Orthorhombic CaTiAsCl from first principles

CaTiAsCl was built from CaTiAsI (Pmm2; itself a randomly generated crystal) by replacing I by Cl.

Structure relaxed by PBEsol in our DFT code. Also run on that structure: PBE (VASP).

Computing times, on virtual CPUs of a shared Intel Xeon (Granite Rapids) server
Method | k-points | One run
PBEsol (our DFT code) | 7×8×6 | 1.7 min on 1 CPU
PBE (VASP) | 7×8×6 | not given
One run is the wall time to compute the 4-atom cell from scratch, at fixed geometry with those k-points, plus any analysis of its bands, orbitals and charges, which differs between methods.

The cell's proportions changed by 45% as it relaxed. A machine-learned potential finds that this structure, once disturbed, distorts and gains at least 44 meV per atom. The density of states is a broadened average over interpolated bands, and can be 20% or more from the value at the Fermi level itself. The Fermi velocity is from interpolated bands, which at times puts it 10 to 20% too low. Bulk CaTiAsCl was computed with parallel spins. At its relaxed geometry under PBEsol, the lower of two antiparallel starts ends about 70 meV per magnetic atom higher, and no other order was tried. A review of the runs doubts the spin moment per atom, density of states, mean Fermi velocity and formation energy from PBE (VASP), as the run may have ended in a false, metastable or unconverged electronic or spin state.

The crystal is orthorhombic (Pmm2). Its primitive cell in JSON:
{"lattice_angstrom": [[5.0966, 0.0, 0.0], [0.0, 4.3729, 0.0], [0.0, 0.0, 4.0669]], "species": ["Ca", "Ti", "As", "Cl"], "fractional": [[0.5, 0.5, 0.9754], [0.0, 0.0, 0.5324], [0.5, 0.0, 0.4638], [0.0, 0.5, 0.7921]]}

Formation energy (eV/atom): PBEsol gives −0.997
Spin moment per atom (μB): PBEsol gives 0.48, PBE gives 0.00
Volume per atom (Å³): PBEsol gives 22.66
Density of states at E_F (states/eV per atom): PBEsol gives 0.56, PBE gives 1.07
Mean Fermi velocity (10⁵ m/s): PBEsol gives 2.5, PBE gives 2.0

It has no band gap in PBEsol. In VASP, PBEsol converged to another spin state. The machine-learned potential PET-OMat-S has no result, as it relaxes the crystal to another structure.